Relaxed structures from a DFT study of Al(acac) adsorbed on Al-terminated θ-CuAl2(001)

They can include metastable forms and reference structures, such as a clean host or a free molecule. Learned potentials proposed many of the starting structures, and made any amorphous part.

A slab (Al65C5Cu24H7O2), relaxed in rev-vdW-DF2 with the first 48 atoms held:
103
Lattice="12.0884 0 0 0 12.0884 0 0 0 25" pbc="T T F"
Al 3.979 0.957 6
Al 10.023 0.957 6
Al 0.957 2.065 6
Al 7.001 2.065 6
Al 5.088 3.979 6
Al 11.132 3.979 6
Al 2.065 5.088 6
Al 8.11 5.088 6
Al 3.979 7.001 6
Al 10.023 7.001 6
Al 0.957 8.11 6
Al 7.001 8.11 6
Al 5.088 10.023 6
Al 11.132 10.023 6
Al 2.065 11.132 6
Al 8.11 11.132 6
Cu 0 0 7.218
Cu 6.044 0 7.218
Cu 3.022 3.022 7.218
Cu 9.066 3.022 7.218
Cu 0 6.044 7.218
Cu 6.044 6.044 7.218
Cu 3.022 9.066 7.218
Cu 9.066 9.066 7.218
Al 2.065 0.957 8.435
Al 8.11 0.957 8.435
Al 5.088 2.065 8.435
Al 11.132 2.065 8.435
Al 0.957 3.979 8.435
Al 7.001 3.979 8.435
Al 3.979 5.088 8.435
Al 10.023 5.088 8.435
Al 2.065 7.001 8.435
Al 8.11 7.001 8.435
Al 5.088 8.11 8.435
Al 11.132 8.11 8.435
Al 0.957 10.023 8.435
Al 7.001 10.023 8.435
Al 3.979 11.132 8.435
Al 10.023 11.132 8.435
Cu 0 0 9.653
Cu 6.044 0 9.653
Cu 3.022 3.022 9.653
Cu 9.066 3.022 9.653
Cu 0 6.044 9.653
Cu 6.044 6.044 9.653
Cu 3.022 9.066 9.653
Cu 9.066 9.066 9.653
Al 6.966 8.14 10.734
Al 3.968 0.932 10.805
Al 10.022 0.969 10.8
Al 0.93 2.066 10.826
Al 7.018 2.058 10.835
Al 5.088 3.934 10.811
Al 11.124 3.964 10.822
Al 2.067 5.083 10.811
Al 3.934 6.984 10.784
Al 0.929 8.149 10.767
Al 5.079 10.023 10.803
Al 2.064 11.129 10.829
Al 8.125 5.134 10.851
Al 10.021 7.019 10.871
Al 11.078 10.028 10.939
Al 8.164 11.139 10.861
Cu 3.006 3.008 12.113
Cu 0.028 5.984 12.079
Cu 5.956 5.988 12.087
Cu 3.013 9.093 12.107
Cu 0.022 12.08 12.134
Cu 6.091 12.082 12.13
Cu 9.057 3.096 12.159
Cu 9.058 9.026 12.208
Al 2.124 0.919 13.106
Al 8.249 0.901 13.069
Al 5.04 2.011 13.15
Al 0.89 3.876 13.083
Al 6.865 3.87 13.057
Al 3.857 5.122 13.09
Al 9.98 5.227 13.075
Al 2.052 7.036 13.114
Al 5.007 8.086 13.077
Al 0.91 9.964 13.111
Al 6.878 9.959 13.07
Al 3.987 11.162 13.114
Al 11.092 2.047 13.153
Al 7.67 7.203 13.209
Al 11.34 7.964 13.177
Al 10.203 11.217 13.414
O 10.437 7.617 14.793
Al 9.503 9.231 14.803
C 9.736 6.315 14.905
C 8.27 6.546 15.24
H 7.716 5.603 15.342
H 11.493 5.379 15.779
C 10.431 5.538 16.021
C 7.732 7.6 15.997
O 8.287 8.792 16.063
H 9.959 4.552 16.155
H 5.769 8.325 16.446
H 5.909 6.531 16.459
C 6.418 7.473 16.7
H 10.366 6.091 16.976
H 6.596 7.512 17.788

A slab (Al65C5Cu24H7O2), relaxed in rev-vdW-DF2 with the first 48 atoms held:
103
Lattice="12.0884 0 0 0 12.0884 0 0 0 25" pbc="T T F"
Al 3.979 0.957 6
Al 10.023 0.957 6
Al 0.957 2.065 6
Al 7.001 2.065 6
Al 5.088 3.979 6
Al 11.132 3.979 6
Al 2.065 5.088 6
Al 8.11 5.088 6
Al 3.979 7.001 6
Al 10.023 7.001 6
Al 0.957 8.11 6
Al 7.001 8.11 6
Al 5.088 10.023 6
Al 11.132 10.023 6
Al 2.065 11.132 6
Al 8.11 11.132 6
Cu 0 0 7.218
Cu 6.044 0 7.218
Cu 3.022 3.022 7.218
Cu 9.066 3.022 7.218
Cu 0 6.044 7.218
Cu 6.044 6.044 7.218
Cu 3.022 9.066 7.218
Cu 9.066 9.066 7.218
Al 2.065 0.957 8.435
Al 8.11 0.957 8.435
Al 5.088 2.065 8.435
Al 11.132 2.065 8.435
Al 0.957 3.979 8.435
Al 7.001 3.979 8.435
Al 3.979 5.088 8.435
Al 10.023 5.088 8.435
Al 2.065 7.001 8.435
Al 8.11 7.001 8.435
Al 5.088 8.11 8.435
Al 11.132 8.11 8.435
Al 0.957 10.023 8.435
Al 7.001 10.023 8.435
Al 3.979 11.132 8.435
Al 10.023 11.132 8.435
Cu 0 0 9.653
Cu 6.044 0 9.653
Cu 3.022 3.022 9.653
Cu 9.066 3.022 9.653
Cu 0 6.044 9.653
Cu 6.044 6.044 9.653
Cu 3.022 9.066 9.653
Cu 9.066 9.066 9.653
Al 2.09 11.158 10.742
Al 10.026 0.919 10.825
Al 3.982 0.97 10.819
Al 0.946 2.069 10.819
Al 6.989 2.072 10.824
Al 11.161 3.963 10.807
Al 2.046 5.105 10.81
Al 8.104 5.084 10.801
Al 3.935 6.987 10.796
Al 10.01 6.987 10.753
Al 6.988 8.123 10.788
Al 5.116 10.005 10.791
Al 8.135 11.128 10.826
Al 5.077 3.969 10.855
Al 0.955 8.123 10.922
Al 11.156 9.993 10.885
Cu 6.065 0.004 12.113
Cu 3.022 3.047 12.138
Cu 9.063 2.978 12.106
Cu 5.98 6.003 12.112
Cu 9.079 9.045 12.138
Cu 3.049 9.069 12.088
Cu 0.011 12.043 12.148
Cu 12.087 6.095 12.177
Al 8.195 0.857 13.077
Al 2.103 0.961 13.102
Al 5.122 2.091 13.122
Al 11.171 2.088 13.106
Al 6.979 3.932 13.116
Al 0.937 3.973 13.128
Al 9.939 5.018 13.056
Al 3.75 5.278 13.059
Al 8.003 6.925 13.065
Al 5.138 8.125 13.065
Al 6.98 10.004 13.117
Al 3.997 11.19 13.05
Al 1.304 10.278 13.255
Al 10.037 11.11 13.281
Al 1.96 7.199 13.433
Al 10.607 7.613 13.381
O 0.869 9.503 14.891
O 10.737 8.047 15.193
C 1.582 8.215 15.246
Al 11.185 9.885 15.336
H 3.501 9.242 15.354
C 2.851 8.614 15.983
C 11.482 7.224 16.07
C 0.733 7.348 16.093
H 10.025 5.668 16.261
H 3.424 7.717 16.265
H 1.276 6.698 16.784
C 10.638 6.325 16.902
H 2.612 9.18 16.901
H 9.938 6.908 17.523
H 11.259 5.7 17.556

A slab (Al65C5Cu24H7O2), relaxed in rev-vdW-DF2 with the first 48 atoms held:
103
Lattice="12.0884 0 0 0 12.0884 0 0 0 25" pbc="T T F"
Al 3.979 0.957 6
Al 10.023 0.957 6
Al 0.957 2.065 6
Al 7.001 2.065 6
Al 5.088 3.979 6
Al 11.132 3.979 6
Al 2.065 5.088 6
Al 8.11 5.088 6
Al 3.979 7.001 6
Al 10.023 7.001 6
Al 0.957 8.11 6
Al 7.001 8.11 6
Al 5.088 10.023 6
Al 11.132 10.023 6
Al 2.065 11.132 6
Al 8.11 11.132 6
Cu 0 0 7.218
Cu 6.044 0 7.218
Cu 3.022 3.022 7.218
Cu 9.066 3.022 7.218
Cu 0 6.044 7.218
Cu 6.044 6.044 7.218
Cu 3.022 9.066 7.218
Cu 9.066 9.066 7.218
Al 2.065 0.957 8.435
Al 8.11 0.957 8.435
Al 5.088 2.065 8.435
Al 11.132 2.065 8.435
Al 0.957 3.979 8.435
Al 7.001 3.979 8.435
Al 3.979 5.088 8.435
Al 10.023 5.088 8.435
Al 2.065 7.001 8.435
Al 8.11 7.001 8.435
Al 5.088 8.11 8.435
Al 11.132 8.11 8.435
Al 0.957 10.023 8.435
Al 7.001 10.023 8.435
Al 3.979 11.132 8.435
Al 10.023 11.132 8.435
Cu 0 0 9.653
Cu 6.044 0 9.653
Cu 3.022 3.022 9.653
Cu 9.066 3.022 9.653
Cu 0 6.044 9.653
Cu 6.044 6.044 9.653
Cu 3.022 9.066 9.653
Cu 9.066 9.066 9.653
Al 10.009 0.948 10.811
Al 3.972 0.964 10.817
Al 0.931 2.1 10.8
Al 5.099 3.955 10.817
Al 2.07 5.086 10.83
Al 8.179 5.11 10.803
Al 3.95 7.003 10.812
Al 10.03 7.003 10.807
Al 0.941 8.118 10.826
Al 6.992 8.146 10.797
Al 5.09 10.022 10.815
Al 11.137 10.015 10.817
Al 8.123 11.145 10.794
Al 2.076 11.155 10.826
Al 7.002 2.062 10.895
Al 11.086 3.99 10.91
Cu 3.042 3.037 12.149
Cu 0.021 6.036 12.141
Cu 6.022 6.138 12.092
Cu 3.006 9.094 12.12
Cu 9.075 9.072 12.096
Cu 0.004 12.076 12.11
Cu 6.024 12.077 12.09
Cu 9.024 2.969 12.184
Al 6.936 4.143 12.99
Al 8.177 6.983 13.031
Al 2.065 0.967 13.118
Al 11.165 2.015 13.146
Al 5.11 2.05 13.126
Al 0.907 3.908 13.104
Al 3.936 5.175 13.074
Al 2.092 7.016 13.131
Al 11.126 8.115 13.135
Al 5.096 8.201 13.113
Al 0.894 9.971 13.095
Al 6.996 10.005 13.094
Al 3.927 11.192 13.096
Al 9.998 11.161 13.08
Al 8.061 0.793 13.215
Al 10.155 5.213 13.357
Al 9.037 3.409 14.735
O 7.17 3.678 14.76
C 6.222 2.531 14.935
C 6.986 1.29 15.313
H 6.346 0.406 15.412
H 4.67 3.833 15.728
C 8.188 1.212 16.014
O 9.087 2.185 16.046
C 5.242 2.941 16.028
H 4.525 2.128 16.225
H 9.585 11.708 16.291
H 7.878 11.239 16.599
C 8.617 12.043 16.7
H 5.782 3.169 16.964
H 8.775 0.172 17.768

A slab (Al65C5Cu24H7O2), relaxed in rev-vdW-DF2 with the first 48 atoms held:
103
Lattice="12.0884 0 0 0 12.0884 0 0 0 25" pbc="T T F"
Al 3.979 0.957 6
Al 10.023 0.957 6
Al 0.957 2.065 6
Al 7.001 2.065 6
Al 5.088 3.979 6
Al 11.132 3.979 6
Al 2.065 5.088 6
Al 8.11 5.088 6
Al 3.979 7.001 6
Al 10.023 7.001 6
Al 0.957 8.11 6
Al 7.001 8.11 6
Al 5.088 10.023 6
Al 11.132 10.023 6
Al 2.065 11.132 6
Al 8.11 11.132 6
Cu 0 0 7.218
Cu 6.044 0 7.218
Cu 3.022 3.022 7.218
Cu 9.066 3.022 7.218
Cu 0 6.044 7.218
Cu 6.044 6.044 7.218
Cu 3.022 9.066 7.218
Cu 9.066 9.066 7.218
Al 2.065 0.957 8.435
Al 8.11 0.957 8.435
Al 5.088 2.065 8.435
Al 11.132 2.065 8.435
Al 0.957 3.979 8.435
Al 7.001 3.979 8.435
Al 3.979 5.088 8.435
Al 10.023 5.088 8.435
Al 2.065 7.001 8.435
Al 8.11 7.001 8.435
Al 5.088 8.11 8.435
Al 11.132 8.11 8.435
Al 0.957 10.023 8.435
Al 7.001 10.023 8.435
Al 3.979 11.132 8.435
Al 10.023 11.132 8.435
Cu 0 0 9.653
Cu 6.044 0 9.653
Cu 3.022 3.022 9.653
Cu 9.066 3.022 9.653
Cu 0 6.044 9.653
Cu 6.044 6.044 9.653
Cu 3.022 9.066 9.653
Cu 9.066 9.066 9.653
Al 6.971 2.1 10.735
Al 0.964 2.048 10.835
Al 5.088 3.987 10.802
Al 11.176 3.978 10.812
Al 2.09 5.098 10.805
Al 8.127 5.132 10.784
Al 3.982 7.002 10.829
Al 10.027 6.999 10.811
Al 0.956 8.136 10.826
Al 6.962 8.137 10.766
Al 11.147 10.031 10.822
Al 2.053 11.133 10.8
Al 3.971 0.902 10.861
Al 9.976 0.941 10.851
Al 5.082 10.076 10.939
Al 8.091 11.133 10.871
Cu 3.028 2.975 12.13
Cu 9.122 3.11 12.088
Cu 0.014 6.061 12.113
Cu 6.017 6.053 12.107
Cu 3.03 9.044 12.134
Cu 9.127 9.038 12.079
Cu 6.085 0.008 12.208
Cu 12.014 0.009 12.159
Al 2.121 0.818 13.069
Al 5.151 2.188 13.07
Al 11.241 2.201 13.057
Al 1.011 4.027 13.149
Al 7.024 4.059 13.078
Al 3.949 5.079 13.114
Al 9.989 5.209 13.09
Al 2.103 6.942 13.106
Al 8.075 7.014 13.114
Al 5.146 8.156 13.111
Al 11.235 8.177 13.083
Al 9.883 11.176 13.074
Al 7.906 1.397 13.21
Al 7.147 9.814 13.176
Al 0.976 10.063 13.153
Al 3.893 10.952 13.413
O 7.493 10.716 14.793
Al 5.879 11.648 14.803
C 8.795 11.417 14.905
C 8.564 0.794 15.243
H 9.506 1.348 15.347
H 9.734 9.66 15.776
C 7.51 1.329 16.002
C 9.573 10.721 16.02
O 6.317 0.774 16.065
H 10.558 11.195 16.155
H 8.577 3.151 16.469
H 6.782 3.287 16.467
C 7.637 2.64 16.711
H 9.019 10.783 16.974
H 7.605 2.454 17.799

A slab (Al65C5Cu24H7O2), relaxed in rev-vdW-DF2 with the first 48 atoms held:
103
Lattice="12.0884 0 0 0 12.0884 0 0 0 25" pbc="T T F"
Al 3.979 0.957 6
Al 10.023 0.957 6
Al 0.957 2.065 6
Al 7.001 2.065 6
Al 5.088 3.979 6
Al 11.132 3.979 6
Al 2.065 5.088 6
Al 8.11 5.088 6
Al 3.979 7.001 6
Al 10.023 7.001 6
Al 0.957 8.11 6
Al 7.001 8.11 6
Al 5.088 10.023 6
Al 11.132 10.023 6
Al 2.065 11.132 6
Al 8.11 11.132 6
Cu 0 0 7.218
Cu 6.044 0 7.218
Cu 3.022 3.022 7.218
Cu 9.066 3.022 7.218
Cu 0 6.044 7.218
Cu 6.044 6.044 7.218
Cu 3.022 9.066 7.218
Cu 9.066 9.066 7.218
Al 2.065 0.957 8.435
Al 8.11 0.957 8.435
Al 5.088 2.065 8.435
Al 11.132 2.065 8.435
Al 0.957 3.979 8.435
Al 7.001 3.979 8.435
Al 3.979 5.088 8.435
Al 10.023 5.088 8.435
Al 2.065 7.001 8.435
Al 8.11 7.001 8.435
Al 5.088 8.11 8.435
Al 11.132 8.11 8.435
Al 0.957 10.023 8.435
Al 7.001 10.023 8.435
Al 3.979 11.132 8.435
Al 10.023 11.132 8.435
Cu 0 0 9.653
Cu 6.044 0 9.653
Cu 3.022 3.022 9.653
Cu 9.066 3.022 9.653
Cu 0 6.044 9.653
Cu 6.044 6.044 9.653
Cu 3.022 9.066 9.653
Cu 9.066 9.066 9.653
Al 3.965 0.926 10.809
Al 10.017 0.952 10.817
Al 0.918 2.052 10.803
Al 6.996 2.084 10.803
Al 5.134 3.966 10.775
Al 11.107 3.966 10.816
Al 2.071 5.119 10.832
Al 9.986 6.955 10.8
Al 0.982 8.083 10.823
Al 6.989 8.127 10.822
Al 5.112 10.024 10.792
Al 11.172 9.981 10.816
Al 2.085 11.115 10.822
Al 8.128 11.152 10.787
Al 8.053 5.083 10.9
Al 3.972 7.005 10.922
Cu 6.046 0.052 12.097
Cu 2.978 2.943 12.096
Cu 12.087 6.008 12.129
Cu 9.099 9.063 12.104
Cu 0.001 12.047 12.125
Cu 9.024 3.04 12.163
Cu 5.991 6.09 12.154
Cu 3.058 9.035 12.154
Al 5.17 2.174 13.027
Al 0.829 3.828 13.002
Al 3.865 4.976 12.968
Al 2.113 0.839 13.097
Al 8.132 0.93 13.101
Al 9.971 5.139 13.103
Al 11.151 8.089 13.103
Al 0.941 9.959 13.101
Al 7.079 10.127 13.092
Al 4.021 11.122 13.124
Al 9.986 11.159 13.084
Al 11.077 1.999 13.159
Al 8.142 7.025 13.151
Al 5.213 8.319 13.181
Al 1.902 7.129 13.281
Al 7.044 4.046 13.389
O 3.91 5.476 14.748
Al 5.761 5.924 14.769
O 5.308 7.731 15.006
C 2.728 6.345 15.094
H 1.453 4.576 15.277
C 1.76 5.459 15.864
C 3.131 7.501 15.925
C 4.311 8.144 15.903
H 0.847 6.016 16.124
H 5.003 10.16 16.114
H 2.369 7.871 16.616
C 4.721 9.3 16.747
H 2.232 5.087 16.791
H 5.609 9.045 17.349
H 3.909 9.606 17.419
